Relaxed surfaces of FNa3N8Hf4In2 (P3m1)

Miller indices refer to the conventional cell with roughly a = 3.3 Å, c = 24.7 Å. A slab's termination, or an adsorbate's site, needn't be the most stable one. Unless it was free, the lattice is the bulk crystal's, which may come from another functional.

A (0001) slab (2 F, 8 Hf, 4 In, 16 N and 6 Na atoms), relaxed in r2SCAN with the first 22 atoms held:
36
Lattice="3.2543 0 0 0 5.6365 0 0 0 39.6575" pbc="T T F"
In 1.627 0.939 12.997
In 0 3.758 12.997
N 0 0 14.35
N 1.627 2.818 14.35
In 0 1.879 15.703
In 1.627 4.697 15.703
N 1.627 0.939 17.066
N 0 3.758 17.066
Hf 0 0 18.471
Hf 1.627 2.818 18.471
N 0 1.879 19.431
N 1.627 4.697 19.431
Na 1.627 0.939 21.196
Na 0 3.758 21.196
F 0 0 22.528
F 1.627 2.818 22.528
Na 0 1.879 23.859
Na 1.627 4.697 23.859
N 1.627 0.939 25.623
N 0 3.758 25.623
Hf 0 0 26.586
Hf 1.627 2.818 26.586
Na 1.627 4.756 7.8
N 0 3.792 9.241
N 1.627 0.905 9.317
Hf 1.627 2.789 10.168
Hf 0 0.016 10.286
N 0 1.897 11.616
N 1.627 4.689 11.655
N 0 1.886 27.989
N 1.627 4.689 28.021
Hf 1.627 0.927 29.378
Hf 0 3.79 29.479
N 0 0.034 30.346
N 1.627 2.79 30.415
Na 0 1.832 31.858

A (11-20) slab (7 F, 28 Hf, 14 In, 56 N and 21 Na atoms), relaxed in r2SCAN:
126
Lattice="5.6365 0 0 0 24.6575 0 0 0 24.7628" pbc="T T F"
Na 4.684 9.624 7.409
Na 4.597 1.294 7.503
N 1.198 3.18 7.536
N 2.654 7.79 7.536
N 1.319 11.468 7.515
In 0.954 15.148 7.488
In 4.662 17.821 7.488
N 4.296 21.505 7.522
Na 0.946 23.355 7.492
F 2.761 0.012 7.553
N 4.84 13.794 7.568
N 2.808 16.484 7.615
N 0.776 19.175 7.567
Hf 2.929 4.19 7.712
N 4.743 5.486 7.729
Hf 0.916 6.787 7.711
Hf 3 12.528 7.678
Hf 2.615 20.443 7.68
Hf 0.115 4.019 9.021
Hf 3.731 6.949 9.029
Na 1.951 9.637 8.987
Hf 0.231 12.337 8.966
Hf 5.384 20.63 8.969
Na 3.628 23.304 9.036
F 5.583 24.654 9.037
Na 1.891 1.359 9.052
N 3.799 3.08 9.109
N 1.92 5.487 9.1
N 0.041 7.898 9.104
N 3.911 11.417 9.069
N 2.012 13.75 9.068
In 3.833 15.147 9.061
N 5.626 16.484 9.08
In 1.783 17.822 9.06
N 3.605 19.218 9.068
N 1.705 21.545 9.077
Na 4.687 1.31 10.74
Na 4.793 9.647 10.736
N 1.097 11.427 10.746
N 4.517 21.545 10.747
Na 0.827 23.339 10.727
F 2.758 24.649 10.741
N 1.021 3.105 10.765
Hf 2.888 4.046 10.809
N 4.739 5.487 10.829
Hf 0.955 6.926 10.807
N 2.82 7.864 10.765
Hf 2.977 12.347 10.786
N 4.802 13.794 10.776
In 0.972 15.128 10.768
N 2.807 16.484 10.765
In 4.643 17.839 10.769
N 0.813 19.174 10.777
Hf 2.636 20.618 10.789
Na 1.857 1.325 12.381
N 3.799 3.062 12.381
Hf 0.056 4.082 12.381
N 1.92 5.486 12.381
Hf 3.787 6.887 12.381
N 0.043 7.909 12.381
Na 1.973 9.631 12.381
N 3.894 11.379 12.381
Hf 0.158 12.371 12.381
N 1.994 13.74 12.381
In 3.804 15.131 12.381
N 5.626 16.483 12.381
In 1.811 17.835 12.381
N 3.623 19.227 12.381
Hf 5.457 20.601 12.381
N 1.722 21.59 12.381
Na 3.654 23.336 12.381
F 5.576 24.65 12.381
N 4.739 5.487 13.933
Na 4.687 1.31 14.023
N 1.021 3.105 13.998
Hf 2.888 4.046 13.954
Hf 0.955 6.926 13.956
N 2.82 7.864 13.998
Na 4.793 9.647 14.027
N 1.097 11.427 14.017
Hf 2.977 12.347 13.976
N 4.802 13.794 13.987
In 0.972 15.128 13.995
N 2.807 16.484 13.998
In 4.643 17.839 13.994
N 0.813 19.174 13.986
Hf 2.636 20.618 13.974
N 4.517 21.545 14.016
Na 0.827 23.339 14.036
F 2.758 24.649 14.022
Na 1.891 1.359 15.71
N 3.799 3.08 15.654
Hf 0.115 4.019 15.742
N 1.92 5.487 15.663
Hf 3.731 6.949 15.734
N 0.041 7.898 15.659
N 3.911 11.417 15.694
N 2.012 13.75 15.695
In 3.833 15.147 15.702
N 5.626 16.484 15.682
In 1.783 17.822 15.702
N 3.605 19.218 15.695
N 1.705 21.545 15.686
Na 3.628 23.304 15.726
F 5.583 24.654 15.725
Na 1.951 9.637 15.776
Hf 0.231 12.337 15.797
Hf 5.384 20.63 15.794
N 4.743 5.486 17.033
Hf 2.929 4.19 17.05
Hf 0.916 6.787 17.051
Hf 3 12.528 17.085
N 2.808 16.484 17.148
Hf 2.615 20.443 17.083
F 2.761 0.012 17.21
N 1.198 3.18 17.227
N 2.654 7.79 17.227
N 1.319 11.468 17.248
N 4.84 13.794 17.195
N 0.776 19.175 17.196
N 4.296 21.505 17.241
Na 4.597 1.294 17.26
In 0.954 15.148 17.275
In 4.662 17.821 17.275
Na 0.946 23.355 17.271
Na 4.684 9.624 17.354

A (0001) slab (1 F, 4 Hf, 2 In, 8 N and 3 Na atoms), relaxed in r2SCAN with the first 10 atoms held:
18
Lattice="3.2543 0 0 -1.6271 2.8183 0 0 0 37.8877" pbc="T T F"
N 0 0 12.581
In 0 1.879 13.934
N 1.627 0.939 15.296
Hf 0 0 16.701
N 0 1.879 17.662
Na 1.627 0.939 19.427
F 0 0 20.758
Na 0 1.879 22.09
N 1.627 0.939 23.853
Hf 0 0 24.816
N 1.627 0.939 7.601
Hf 0 0 8.375
N 0 1.879 9.902
In 1.627 0.939 11.187
N 0 1.879 26.25
Hf 1.627 0.939 27.653
N 0 0 28.635
Na 0 1.879 30.381

A (01-16) slab (5 F, 20 Hf, 10 In, 40 N and 15 Na atoms), relaxed in r2SCAN with the first 18 atoms held:
90
Lattice="3.2543 0 0 0 29.8986 0 0 0 24.7479" pbc="T T F"
N 0 13.655 12.148
N 0 3.618 12.197
F 0 0.003 12.398
Na 1.627 1.633 12.419
Hf 1.627 4.944 12.427
N 0 6.647 12.398
Hf 1.627 8.35 12.369
Na 1.627 11.664 12.375
Hf 1.627 14.978 12.38
N 0 16.668 12.36
In 1.627 18.323 12.365
N 0 19.97 12.374
In 1.627 21.617 12.384
N 0 23.272 12.388
Hf 1.627 24.963 12.368
Na 1.627 28.273 12.376
N 0 9.675 12.599
N 0 26.286 12.599
Na 1.627 8.571 7.527
N 0 0.512 7.634
N 0 10.549 7.568
Na 1.627 28.438 7.618
N 0 13.564 7.742
In 1.627 15.069 7.682
N 0 16.772 7.707
In 1.627 18.343 7.71
N 0 20.015 7.735
Na 1.627 25.073 7.659
F 0 26.656 7.706
Hf 1.627 11.755 7.754
Hf 1.627 1.706 7.851
N 0 3.553 7.878
Hf 1.627 21.624 7.945
N 0 22.953 7.949
Hf 1.627 5.078 7.969
N 0 6.467 7.981
N 1.627 12.066 9.828
N 1.627 1.985 9.928
Hf 0 6.827 10.026
Na 0 10.084 9.998
Hf 0 13.377 10.031
In 0 16.67 10.008
N 1.627 21.637 10.025
Hf 0 23.398 10.049
Na 0 26.71 9.985
Hf 0 3.278 10.126
N 1.627 5.071 10.061
N 1.627 15.091 10.079
N 1.627 18.355 10.069
In 0 19.913 10.068
F 1.627 28.27 10.065
Na 0 29.876 10.081
N 1.627 24.667 10.232
N 1.627 8.114 10.295
N 1.627 5.192 14.517
N 1.627 15.265 14.506
F 1.627 1.606 14.712
N 1.627 8.243 14.741
Hf 0 10.016 14.665
Na 0 13.284 14.724
Hf 0 16.532 14.72
N 1.627 18.292 14.727
In 0 20.02 14.685
N 1.627 21.577 14.674
In 0 23.266 14.745
N 1.627 24.838 14.66
Hf 0 26.565 14.717
Na 0 29.885 14.737
Na 0 3.168 14.811
Hf 0 6.479 14.751
N 1.627 11.319 14.871
N 1.627 27.866 14.92
N 0 6.838 16.811
Hf 1.627 8.226 16.826
N 0 16.984 16.806
Hf 1.627 18.307 16.81
N 0 9.757 16.925
Hf 1.627 11.593 16.947
N 0 19.921 17.015
In 1.627 21.591 17.041
N 0 23.159 17.043
N 0 26.363 17.002
Hf 1.627 28.181 16.992
F 0 3.205 17.077
Na 1.627 4.805 17.127
In 1.627 24.866 17.065
Na 1.627 1.452 17.183
N 0 12.798 17.164
Na 1.627 14.757 17.221
N 0 29.38 17.179

A (01-13) slab (4 F, 16 Hf, 8 In, 32 N and 12 Na atoms), relaxed in r2SCAN with the first 32 atoms held:
72
Lattice="3.2543 0 0 -1.6271 26.0667 0 0 0 27.1255" pbc="T T F"
N 0 6.405 11.512
N 1.627 15.157 11.491
N 0 23.446 11.628
Hf 1.627 8.053 11.94
In 0 16.75 11.937
Na 1.627 25.421 11.944
F 1.627 0.918 12.401
N 1.627 18.335 12.387
N 0 9.269 12.516
Na 1.627 11.246 12.832
In 0 19.92 12.837
Na 0 2.482 12.857
N 0 13.225 13.146
N 1.627 4.455 13.174
N 1.627 21.513 13.284
Hf 1.627 14.437 13.724
Hf 0 23.147 13.716
Hf 0 5.671 13.75
N 1.627 7.319 14.178
N 0 16.071 14.157
N 1.627 24.36 14.294
Na 1.627 0.268 14.61
Hf 0 8.968 14.606
In 1.627 17.665 14.603
F 0 1.832 15.067
N 0 19.249 15.053
N 1.627 10.183 15.182
Na 1.627 3.396 15.523
Na 0 12.16 15.498
In 1.627 20.834 15.503
N 0 5.369 15.84
N 1.627 14.139 15.812
Na 1.627 9.807 7.575
N 1.627 2.77 7.941
N 0 11.502 7.918
Hf 0 3.759 8.433
Hf 1.627 12.657 8.427
N 0 14.344 8.866
N 1.627 5.577 9.01
In 1.627 15.836 9.237
Na 0 24.643 9.27
Hf 0 6.934 9.496
N 0 17.454 9.715
F 1.627 25.913 9.798
N 1.627 8.338 9.85
Na 1.627 1.471 9.992
Na 0 10.348 10.166
In 1.627 18.972 10.152
N 0 3.463 10.55
N 1.627 12.338 10.48
N 0 20.612 10.63
Hf 0 13.552 11.047
Hf 1.627 4.621 11.069
Hf 1.627 22.094 11.237
N 0 22.352 15.826
Hf 1.627 6.76 16.227
Hf 0 15.43 16.229
Hf 1.627 24.018 16.431
N 0 8.091 16.709
N 1.627 16.928 16.802
N 0 25.192 16.978
Hf 1.627 9.94 17.267
In 0 18.57 17.287
Na 0 1.107 17.517
F 1.627 2.802 17.664
N 0 10.924 17.748
N 1.627 20.056 17.707
Na 0 4.086 18.048
In 0 21.675 18.188
N 1.627 23.104 18.5
Hf 0 24.866 19.08
N 1.627 25.868 19.57
